Relaxed structures from a DFT study of AlMe3 adsorbed on bare cubic TaN(100), distorted

They can include metastable forms and reference structures, such as a clean host or a free molecule. Learned potentials proposed many of the starting structures, and made any amorphous part.

A slab (1 Al, 3 C, 9 H, 48 N and 48 Ta atoms), relaxed in r2SCAN+rVV10 with the first 32 atoms held:
109
Lattice="12.4087 0 0 0 12.4087 0 0 0 26" pbc="T T F"
N 0 0 5
N 3.102 0 5
N 6.204 0 5
N 9.306 0 5
Ta 1.551 1.551 5
Ta 4.653 1.551 5
Ta 7.755 1.551 5
Ta 10.858 1.551 5
N 0 3.102 5
N 3.102 3.102 5
N 6.204 3.102 5
N 9.306 3.102 5
Ta 1.551 4.653 5
Ta 4.653 4.653 5
Ta 7.755 4.653 5
Ta 10.858 4.653 5
N 0 6.204 5
N 3.102 6.204 5
N 6.204 6.204 5
N 9.306 6.204 5
Ta 1.551 7.755 5
Ta 4.653 7.755 5
Ta 7.755 7.755 5
Ta 10.858 7.755 5
N 0 9.306 5
N 3.102 9.306 5
N 6.204 9.306 5
N 9.306 9.306 5
Ta 1.551 10.858 5
Ta 4.653 10.858 5
Ta 7.755 10.858 5
Ta 10.858 10.858 5
N 4.639 1.365 7.135
N 10.843 1.362 7.123
N 1.596 1.71 7.098
N 7.808 1.723 7.104
Ta 3.273 3.102 7.146
Ta 9.499 3.102 7.149
N 1.594 4.494 7.098
N 7.808 4.481 7.104
N 4.64 4.839 7.135
N 10.844 4.841 7.123
N 4.641 7.569 7.137
N 10.84 7.568 7.141
N 1.6 7.925 7.1
N 7.801 7.93 7.101
Ta 3.291 9.306 7.133
Ta 9.499 9.306 7.124
N 1.6 10.687 7.099
N 7.801 10.682 7.101
N 4.641 11.043 7.137
N 10.84 11.045 7.141
Ta 0.146 0.007 7.22
Ta 2.92 0.001 7.167
Ta 6.343 0 7.195
Ta 6.132 3.102 7.207
Ta 12.375 3.102 7.227
Ta 0.146 6.197 7.22
Ta 2.92 6.202 7.167
Ta 6.344 6.204 7.195
Ta 9.124 6.208 7.156
Ta 6.12 9.306 7.213
Ta 12.329 9.306 7.211
Ta 9.123 12.404 7.156
Ta 7.653 1.634 9.22
Ta 10.957 1.638 9.226
Ta 4.809 1.656 9.238
Ta 4.809 4.548 9.238
Ta 7.653 4.569 9.22
Ta 10.958 4.566 9.226
Ta 1.44 7.841 9.217
Ta 7.655 7.821 9.213
Ta 4.793 7.857 9.239
Ta 10.995 7.858 9.244
Ta 1.44 10.772 9.217
Ta 4.793 10.755 9.239
Ta 7.655 10.791 9.213
Ta 10.994 10.754 9.244
N 9.3 0.002 9.309
Ta 1.442 1.639 9.336
Ta 1.443 4.564 9.337
N 3.108 6.21 9.274
N 9.3 6.202 9.309
N 3.107 12.402 9.274
N 3.167 3.102 9.393
N 9.314 3.102 9.43
N 3.134 9.306 9.413
N 9.335 9.306 9.408
N 12.367 6.215 9.547
N 12.367 12.397 9.547
N 6.191 6.205 9.554
N 6.191 12.407 9.554
N 6.232 3.102 9.936
N 0.02 9.306 9.935
N 6.239 9.306 9.903
N 12.22 3.102 10.134
H 2.424 0.757 11.247
H 2.422 5.45 11.244
C 1.739 1.396 11.82
Al 0.609 3.101 11.813
C 1.752 4.798 11.82
H 1.075 0.7 12.342
H 1.097 5.484 12.367
H 2.454 4.357 12.545
H 2.423 1.826 12.567
C 11.931 3.103 13.436
H 11.292 2.216 13.495
H 11.27 3.975 13.479
H 0.128 3.118 14.348

A slab (1 Al, 3 C, 9 H, 48 N and 48 Ta atoms), relaxed in r2SCAN+rVV10 with the first 32 atoms held:
109
Lattice="12.4087 0 0 0 12.4087 0 0 0 26" pbc="T T F"
N 0 0 5
N 3.102 0 5
N 6.204 0 5
N 9.306 0 5
Ta 1.551 1.551 5
Ta 4.653 1.551 5
Ta 7.755 1.551 5
Ta 10.858 1.551 5
N 0 3.102 5
N 3.102 3.102 5
N 6.204 3.102 5
N 9.306 3.102 5
Ta 1.551 4.653 5
Ta 4.653 4.653 5
Ta 7.755 4.653 5
Ta 10.858 4.653 5
N 0 6.204 5
N 3.102 6.204 5
N 6.204 6.204 5
N 9.306 6.204 5
Ta 1.551 7.755 5
Ta 4.653 7.755 5
Ta 7.755 7.755 5
Ta 10.858 7.755 5
N 0 9.306 5
N 3.102 9.306 5
N 6.204 9.306 5
N 9.306 9.306 5
Ta 1.551 10.858 5
Ta 4.653 10.858 5
Ta 7.755 10.858 5
Ta 10.858 10.858 5
Ta 0.161 -0.001 7.104
N 4.733 1.377 7.101
N 10.878 1.378 7.137
N 1.542 1.719 7.149
N 7.705 1.744 7.101
Ta 12.262 3.105 7.114
N 1.545 4.474 7.123
N 7.709 4.487 7.099
N 10.862 4.826 7.139
N 4.632 4.861 7.075
Ta 0.137 6.204 7.123
N 4.63 7.547 7.074
N 10.862 7.582 7.139
N 1.546 7.933 7.122
N 7.711 7.922 7.099
Ta 12.263 9.303 7.114
N 7.705 10.664 7.102
N 4.733 11.03 7.101
N 10.878 11.03 7.137
Ta 3.03 -0.001 7.216
Ta 6.442 -0.001 7.154
Ta 9.173 -0.001 7.181
Ta 3.254 3.098 7.217
Ta 5.995 3.147 7.17
Ta 9.396 3.097 7.218
Ta 6.374 6.205 7.187
Ta 9.132 6.204 7.184
Ta 3.255 9.309 7.217
Ta 5.996 9.26 7.171
Ta 9.396 9.311 7.218
N 1.542 10.689 7.15
Ta 2.969 6.203 7.287
Ta 1.681 1.426 9.246
Ta 4.533 1.448 9.218
Ta 7.883 1.633 9.223
Ta 10.741 1.66 9.239
Ta 7.941 4.515 9.225
Ta 10.744 4.533 9.235
Ta 1.613 4.75 9.219
Ta 1.613 7.656 9.219
Ta 7.94 7.893 9.225
Ta 10.743 7.874 9.235
Ta 10.742 10.747 9.239
Ta 7.883 10.775 9.223
Ta 1.681 10.981 9.247
Ta 4.533 10.96 9.218
N 0.009 -0.001 9.344
N 6.247 -0.001 9.347
Ta 4.554 4.583 9.258
Ta 4.558 7.825 9.258
N 6.197 3.06 9.375
N 12.401 3.09 9.358
N 6.256 6.203 9.405
N 12.385 6.204 9.372
N 6.197 9.348 9.378
N 12.401 9.317 9.358
N 9.349 -0.001 9.54
N 3.023 3.068 9.534
N 9.342 6.204 9.485
N 3.024 9.339 9.534
N 3.137 6.205 9.634
N 3.122 0 9.963
N 9.32 3.078 9.966
N 9.321 9.33 9.966
Al 5.941 6.202 11.286
H 4.059 3.905 11.382
H 4.064 8.504 11.375
C 4.875 4.535 11.766
C 4.868 7.862 11.768
H 5.625 3.831 12.138
H 8.233 5.324 12.21
H 8.232 7.077 12.214
H 5.615 8.557 12.162
C 7.591 6.2 12.361
H 4.384 5.003 12.631
H 4.356 7.389 12.617
H 7.307 6.197 13.422

A slab (48 N and 48 Ta atoms), relaxed in r2SCAN+rVV10 with the first 32 atoms held:
96
Lattice="12.4087 0 0 0 12.4087 0 0 0 22" pbc="T T F"
N 0 0 5
N 3.102 0 5
N 6.204 0 5
N 9.306 0 5
Ta 1.551 1.551 5
Ta 4.653 1.551 5
Ta 7.755 1.551 5
Ta 10.858 1.551 5
N 0 3.102 5
N 3.102 3.102 5
N 6.204 3.102 5
N 9.306 3.102 5
Ta 1.551 4.653 5
Ta 4.653 4.653 5
Ta 7.755 4.653 5
Ta 10.858 4.653 5
N 0 6.204 5
N 3.102 6.204 5
N 6.204 6.204 5
N 9.306 6.204 5
Ta 1.551 7.755 5
Ta 4.653 7.755 5
Ta 7.755 7.755 5
Ta 10.858 7.755 5
N 0 9.306 5
N 3.102 9.306 5
N 6.204 9.306 5
N 9.306 9.306 5
Ta 1.551 10.858 5
Ta 4.653 10.858 5
Ta 7.755 10.858 5
Ta 10.858 10.858 5
Ta 0.143 0 7.114
N 4.7 1.362 7.102
N 10.867 1.379 7.145
N 1.541 1.723 7.145
N 7.708 1.74 7.102
Ta 12.266 3.102 7.114
N 1.54 4.483 7.145
N 7.708 4.464 7.102
N 4.699 4.842 7.102
N 10.866 4.825 7.145
Ta 0.14 6.205 7.115
N 4.698 7.566 7.102
N 10.864 7.583 7.145
N 1.543 7.926 7.145
N 7.709 7.944 7.101
Ta 12.267 9.304 7.115
N 1.541 10.685 7.145
N 7.708 10.668 7.102
N 4.7 11.046 7.102
N 10.867 11.028 7.144
Ta 3.013 0 7.23
Ta 6.422 -0.001 7.16
Ta 9.158 -0.001 7.194
Ta 3.25 3.102 7.194
Ta 5.986 3.103 7.16
Ta 9.395 3.102 7.23
Ta 3.013 6.204 7.231
Ta 6.42 6.204 7.16
Ta 9.157 6.204 7.194
Ta 3.251 9.306 7.194
Ta 5.987 9.306 7.16
Ta 9.395 9.306 7.231
Ta 1.678 1.434 9.243
Ta 4.534 1.474 9.221
Ta 7.874 1.629 9.221
Ta 10.73 1.667 9.243
Ta 10.73 4.536 9.243
Ta 7.874 4.576 9.221
Ta 4.533 4.73 9.221
Ta 1.678 4.769 9.243
Ta 1.677 7.639 9.243
Ta 4.535 7.679 9.221
Ta 7.873 7.832 9.221
Ta 10.73 7.871 9.243
Ta 10.731 10.741 9.242
Ta 7.874 10.78 9.221
Ta 4.534 10.935 9.221
Ta 1.678 10.974 9.243
N 0.01 -0.001 9.348
N 12.398 3.102 9.347
N 0.009 6.204 9.349
N 12.399 9.306 9.348
N 6.239 0 9.363
N 6.168 3.102 9.364
N 6.239 6.204 9.364
N 6.169 9.307 9.365
N 9.339 0 9.544
N 3.068 3.102 9.544
N 9.339 6.204 9.544
N 3.069 9.306 9.544
N 3.128 0 9.916
N 9.279 3.102 9.915
N 3.129 6.205 9.914
N 9.279 9.306 9.914

The free adsorbate (1 Al, 3 C and 9 H atoms), relaxed in r2SCAN+rVV10:
13
pbc="F F F"
Al -0.001 0 0.019
C 1.946 -0.003 0.181
H 2.413 0.881 -0.261
H 2.411 -0.888 -0.259
H 2.231 -0.001 1.24
C -0.975 -1.69 -0.08
H -1.971 -1.637 0.365
H -0.44 -2.521 0.388
H -1.125 -1.974 -1.129
C -0.97 1.693 -0.081
H -1.969 1.641 0.359
H -0.435 2.521 0.39
H -1.115 1.979 -1.13

A slab (1 Al, 3 C, 9 H, 48 N and 48 Ta atoms), relaxed in rev-vdW-DF2 with the first 32 atoms held:
109
Lattice="12.4534 0 0 0 12.4534 0 0 0 26.0936" pbc="T T F"
N 0 0 5.018
N 3.113 0 5.018
N 6.226 0 5.018
N 9.339 0 5.018
Ta 1.557 1.557 5.018
Ta 4.67 1.557 5.018
Ta 7.783 1.557 5.018
Ta 10.897 1.557 5.018
N 0 3.113 5.018
N 3.113 3.113 5.018
N 6.226 3.113 5.018
N 9.339 3.113 5.018
Ta 1.557 4.67 5.018
Ta 4.67 4.67 5.018
Ta 7.783 4.67 5.018
Ta 10.897 4.67 5.018
N 0 6.226 5.018
N 3.113 6.226 5.018
N 6.226 6.226 5.018
N 9.339 6.226 5.018
Ta 1.557 7.783 5.018
Ta 4.67 7.783 5.018
Ta 7.783 7.783 5.018
Ta 10.897 7.783 5.018
N 0 9.339 5.018
N 3.113 9.339 5.018
N 6.226 9.339 5.018
N 9.339 9.339 5.018
Ta 1.557 10.897 5.018
Ta 4.67 10.897 5.018
Ta 7.783 10.897 5.018
Ta 10.897 10.897 5.018
N 4.723 1.382 7.143
N 7.752 1.739 7.141
N 7.752 4.505 7.134
N 4.666 4.862 7.115
N 4.666 7.592 7.114
N 7.752 7.95 7.135
N 7.751 10.714 7.141
N 4.723 11.072 7.142
Ta 0.139 0.001 7.151
Ta 6.436 0 7.18
Ta 9.213 0 7.22
N 10.908 1.393 7.163
N 1.555 1.717 7.173
Ta 3.259 3.115 7.244
Ta 6.041 3.14 7.196
Ta 9.439 3.11 7.242
Ta 12.323 3.114 7.163
N 1.558 4.499 7.152
N 10.907 4.838 7.161
Ta 0.136 6.227 7.167
Ta 6.393 6.227 7.217
Ta 9.187 6.227 7.213
N 10.907 7.615 7.161
N 1.557 7.955 7.15
Ta 3.259 9.339 7.242
Ta 6.04 9.314 7.196
Ta 9.439 9.344 7.242
Ta 12.322 9.34 7.162
N 1.554 10.737 7.172
N 10.909 11.061 7.163
Ta 3.026 0 7.25
Ta 3.001 6.227 7.29
Ta 1.657 1.46 9.28
Ta 4.58 1.492 9.257
Ta 7.89 1.611 9.265
Ta 10.806 1.642 9.278
Ta 7.952 4.548 9.259
Ta 4.574 4.61 9.308
Ta 10.809 4.57 9.27
Ta 1.601 4.752 9.264
Ta 1.599 7.701 9.262
Ta 4.571 7.843 9.308
Ta 7.951 7.905 9.259
Ta 10.808 7.883 9.27
Ta 7.889 10.842 9.265
Ta 10.805 10.811 9.278
Ta 1.657 10.996 9.28
Ta 4.579 10.962 9.257
N 6.274 0 9.409
N 12.45 0 9.411
N 0.005 3.099 9.424
N 6.216 3.083 9.426
N 12.424 6.226 9.429
N 0.004 9.354 9.423
N 6.215 9.37 9.425
N 6.288 6.228 9.461
N 9.367 6.226 9.527
N 9.372 0 9.586
N 3.045 3.082 9.568
N 3.124 6.226 9.643
N 3.043 9.372 9.563
N 3.143 0 9.846
N 9.353 3.087 9.894
N 9.353 9.367 9.895
H 4.056 3.915 11.428
Al 5.949 6.236 11.354
H 4.015 8.534 11.426
C 4.867 4.561 11.82
C 4.835 7.897 11.812
H 5.622 3.861 12.211
H 5.58 8.602 12.214
H 8.197 7.173 12.329
H 8.227 5.405 12.364
C 7.567 6.28 12.487
H 4.353 5.039 12.676
H 4.328 7.399 12.661
H 7.252 6.299 13.547

A slab (1 Al, 3 C, 9 H, 48 N and 48 Ta atoms), relaxed in vdW-DF2 with the first 32 atoms held:
109
Lattice="12.7711 0 0 0 12.7711 0 0 0 26.7592" pbc="T T F"
N 0 0 5.146
N 3.193 0 5.146
N 6.385 0 5.146
N 9.578 0 5.146
Ta 1.596 1.596 5.146
Ta 4.789 1.596 5.146
Ta 7.981 1.596 5.146
Ta 11.175 1.596 5.146
N 0 3.193 5.146
N 3.193 3.193 5.146
N 6.385 3.193 5.146
N 9.578 3.193 5.146
Ta 1.596 4.789 5.146
Ta 4.789 4.789 5.146
Ta 7.981 4.789 5.146
Ta 11.175 4.789 5.146
N 0 6.385 5.146
N 3.193 6.385 5.146
N 6.385 6.385 5.146
N 9.578 6.385 5.146
Ta 1.596 7.981 5.146
Ta 4.789 7.981 5.146
Ta 7.981 7.981 5.146
Ta 11.175 7.981 5.146
N 0 9.578 5.146
N 3.193 9.578 5.146
N 6.385 9.578 5.146
N 9.578 9.578 5.146
Ta 1.596 11.175 5.146
Ta 4.789 11.175 5.146
Ta 7.981 11.175 5.146
Ta 11.175 11.175 5.146
N 4.876 1.42 7.317
N 7.92 1.793 7.319
Ta 12.633 3.183 7.321
N 1.586 4.605 7.35
N 7.926 4.62 7.314
N 4.778 5.006 7.292
Ta 0.147 6.386 7.326
N 4.777 7.764 7.292
N 7.926 8.15 7.314
Ta 12.634 9.588 7.321
N 7.92 10.977 7.319
N 4.876 11.35 7.317
Ta 0.155 12.77 7.316
Ta 6.646 0 7.366
Ta 9.436 0 7.399
N 11.195 1.418 7.373
N 1.589 1.759 7.389
Ta 3.353 3.19 7.431
Ta 6.151 3.236 7.384
N 11.197 4.957 7.366
Ta 6.574 6.385 7.414
Ta 9.399 6.385 7.396
N 11.197 7.815 7.366
N 1.587 8.165 7.35
Ta 6.152 9.534 7.383
Ta 3.353 9.58 7.431
N 1.59 11.011 7.389
N 11.195 11.352 7.373
Ta 3.129 -0.001 7.471
Ta 9.662 3.181 7.466
Ta 3.075 6.385 7.513
Ta 9.662 9.59 7.467
Ta 4.66 1.465 9.519
Ta 8.133 1.695 9.529
Ta 8.196 4.628 9.518
Ta 11.047 4.646 9.54
Ta 4.667 4.753 9.548
Ta 1.681 4.92 9.534
Ta 1.682 7.851 9.534
Ta 4.669 8.019 9.547
Ta 8.196 8.144 9.519
Ta 11.047 8.125 9.54
Ta 8.134 11.076 9.529
Ta 4.66 11.305 9.519
N 0.053 -0.001 9.596
N 6.419 0 9.587
Ta 1.758 1.448 9.563
Ta 11.043 1.734 9.553
N 6.386 3.169 9.607
N 12.737 3.188 9.604
N 0.009 6.386 9.616
N 6.387 9.602 9.607
N 12.738 9.582 9.605
Ta 11.044 11.037 9.553
Ta 1.759 11.322 9.563
N 6.434 6.384 9.715
N 9.624 6.386 9.741
N 9.631 0 9.799
N 3.12 3.164 9.793
N 3.121 9.606 9.795
N 3.2 6.386 10.015
N 3.225 0 10.301
N 9.594 3.171 10.3
N 9.594 9.6 10.3
Al 6.131 6.381 11.642
H 4.217 4.085 11.759
H 4.238 8.689 11.763
C 5.032 4.705 12.154
C 5.055 8.07 12.156
H 5.776 3.992 12.524
H 5.806 8.783 12.51
H 8.396 5.478 12.644
H 8.41 7.236 12.658
C 7.761 6.361 12.781
H 4.545 5.176 13.019
H 4.574 7.611 13.032
H 7.439 6.355 13.831

A slab (48 N and 48 Ta atoms), relaxed in rev-vdW-DF2 with the first 32 atoms held:
96
Lattice="12.4534 0 0 0 12.4534 0 0 0 26.0936" pbc="T T F"
N 0 0 5.018
N 3.113 0 5.018
N 6.226 0 5.018
N 9.339 0 5.018
Ta 1.557 1.557 5.018
Ta 4.67 1.557 5.018
Ta 7.783 1.557 5.018
Ta 10.897 1.557 5.018
N 0 3.113 5.018
N 3.113 3.113 5.018
N 6.226 3.113 5.018
N 9.339 3.113 5.018
Ta 1.557 4.67 5.018
Ta 4.67 4.67 5.018
Ta 7.783 4.67 5.018
Ta 10.897 4.67 5.018
N 0 6.226 5.018
N 3.113 6.226 5.018
N 6.226 6.226 5.018
N 9.339 6.226 5.018
Ta 1.557 7.783 5.018
Ta 4.67 7.783 5.018
Ta 7.783 7.783 5.018
Ta 10.897 7.783 5.018
N 0 9.339 5.018
N 3.113 9.339 5.018
N 6.226 9.339 5.018
N 9.339 9.339 5.018
Ta 1.557 10.897 5.018
Ta 4.67 10.897 5.018
Ta 7.783 10.897 5.018
Ta 10.897 10.897 5.018
N 7.76 1.738 7.15
N 4.692 7.603 7.15
N 7.76 10.716 7.15
Ta 0.146 0.001 7.162
Ta 6.408 0 7.176
Ta 9.211 0 7.241
N 4.694 1.376 7.151
N 10.905 1.387 7.164
N 1.547 1.727 7.163
Ta 3.242 3.113 7.244
Ta 6.046 3.114 7.176
Ta 12.306 3.113 7.162
N 1.546 4.5 7.164
N 7.759 4.491 7.15
N 10.906 4.84 7.163
N 4.692 4.851 7.151
Ta 0.146 6.227 7.162
Ta 6.407 6.227 7.175
Ta 9.21 6.227 7.242
N 10.906 7.613 7.163
N 1.546 7.954 7.163
N 7.759 7.963 7.15
Ta 3.241 9.341 7.242
Ta 6.046 9.34 7.176
Ta 12.306 9.34 7.162
N 1.546 10.727 7.163
N 4.694 11.078 7.151
N 10.906 11.067 7.164
Ta 3.01 0 7.26
Ta 9.444 3.114 7.261
Ta 3.007 6.227 7.261
Ta 9.444 9.34 7.26
Ta 1.647 1.485 9.272
Ta 4.584 1.552 9.266
Ta 7.865 1.566 9.264
Ta 10.802 1.631 9.274
Ta 10.803 4.593 9.273
Ta 1.65 4.742 9.273
Ta 4.588 4.671 9.265
Ta 7.868 4.661 9.265
Ta 1.648 7.71 9.271
Ta 4.584 7.782 9.265
Ta 7.868 7.792 9.264
Ta 10.802 7.86 9.273
Ta 10.801 10.822 9.274
Ta 4.583 10.902 9.266
Ta 7.865 10.887 9.264
Ta 1.647 10.971 9.272
N 6.253 0 9.428
N 12.452 0 9.413
N 0 3.113 9.416
N 6.199 3.113 9.433
N -0.001 6.226 9.413
N 6.254 6.228 9.426
N -0.001 9.341 9.415
N 6.198 9.34 9.433
N 9.369 0 9.627
N 3.081 3.114 9.636
N 9.371 6.226 9.626
N 3.079 9.341 9.631
N 3.152 0 9.758
N 9.299 3.113 9.765
N 3.156 6.226 9.751
N 9.299 9.341 9.765

A slab (48 N and 48 Ta atoms), relaxed in vdW-DF2 with the first 32 atoms held:
96
Lattice="12.7711 0 0 0 12.7711 0 0 0 26.7592" pbc="T T F"
N 0 0 5.146
N 3.193 0 5.146
N 6.385 0 5.146
N 9.578 0 5.146
Ta 1.596 1.596 5.146
Ta 4.789 1.596 5.146
Ta 7.981 1.596 5.146
Ta 11.175 1.596 5.146
N 0 3.193 5.146
N 3.193 3.193 5.146
N 6.385 3.193 5.146
N 9.578 3.193 5.146
Ta 1.596 4.789 5.146
Ta 4.789 4.789 5.146
Ta 7.981 4.789 5.146
Ta 11.175 4.789 5.146
N 0 6.385 5.146
N 3.193 6.385 5.146
N 6.385 6.385 5.146
N 9.578 6.385 5.146
Ta 1.596 7.981 5.146
Ta 4.789 7.981 5.146
Ta 7.981 7.981 5.146
Ta 11.175 7.981 5.146
N 0 9.578 5.146
N 3.193 9.578 5.146
N 6.385 9.578 5.146
N 9.578 9.578 5.146
Ta 1.596 11.175 5.146
Ta 4.789 11.175 5.146
Ta 7.981 11.175 5.146
Ta 11.175 11.175 5.146
N 4.847 1.405 7.321
N 7.925 1.787 7.32
Ta 12.638 3.194 7.325
N 7.924 4.598 7.32
N 4.847 4.98 7.321
Ta 0.132 6.386 7.325
N 4.846 7.79 7.321
N 7.925 8.173 7.32
Ta 12.639 9.577 7.325
N 7.925 10.983 7.32
N 4.847 11.366 7.321
Ta 0.133 12.77 7.325
Ta 6.628 0 7.376
Ta 9.419 0 7.408
N 11.188 1.428 7.381
N 1.583 1.764 7.382
Ta 3.352 3.192 7.408
Ta 6.143 3.192 7.377
N 1.585 4.621 7.384
N 11.186 4.958 7.383
Ta 6.627 6.385 7.377
Ta 9.418 6.385 7.408
N 11.186 7.813 7.383
N 1.585 8.149 7.384
Ta 3.353 9.577 7.409
Ta 6.144 9.577 7.377
N 1.585 11.005 7.383
N 11.187 11.342 7.381
Ta 3.118 -0.001 7.482
Ta 9.653 3.193 7.482
Ta 3.118 6.385 7.484
Ta 9.653 9.577 7.483
Ta 4.645 1.488 9.531
Ta 8.125 1.704 9.531
Ta 8.125 4.681 9.531
Ta 4.645 4.897 9.532
Ta 4.648 7.875 9.531
Ta 8.126 8.09 9.532
Ta 8.126 11.067 9.53
Ta 4.646 11.283 9.531
N 0.048 -0.001 9.601
N 6.402 0 9.592
Ta 1.746 1.451 9.558
Ta 11.025 1.741 9.558
N 6.369 3.193 9.592
N 12.723 3.192 9.601
Ta 11.025 4.645 9.558
Ta 1.747 4.934 9.559
N 0.049 6.386 9.602
N 6.403 6.384 9.593
Ta 1.747 7.837 9.56
Ta 11.025 8.126 9.558
N 6.37 9.578 9.592
N 12.723 9.578 9.601
Ta 11.026 11.03 9.558
Ta 1.747 11.319 9.559
N 9.614 0 9.799
N 3.156 3.192 9.799
N 9.614 6.386 9.799
N 3.158 9.578 9.801
N 3.219 0 10.28
N 9.552 3.192 10.277
N 3.22 6.386 10.279
N 9.552 9.579 10.277
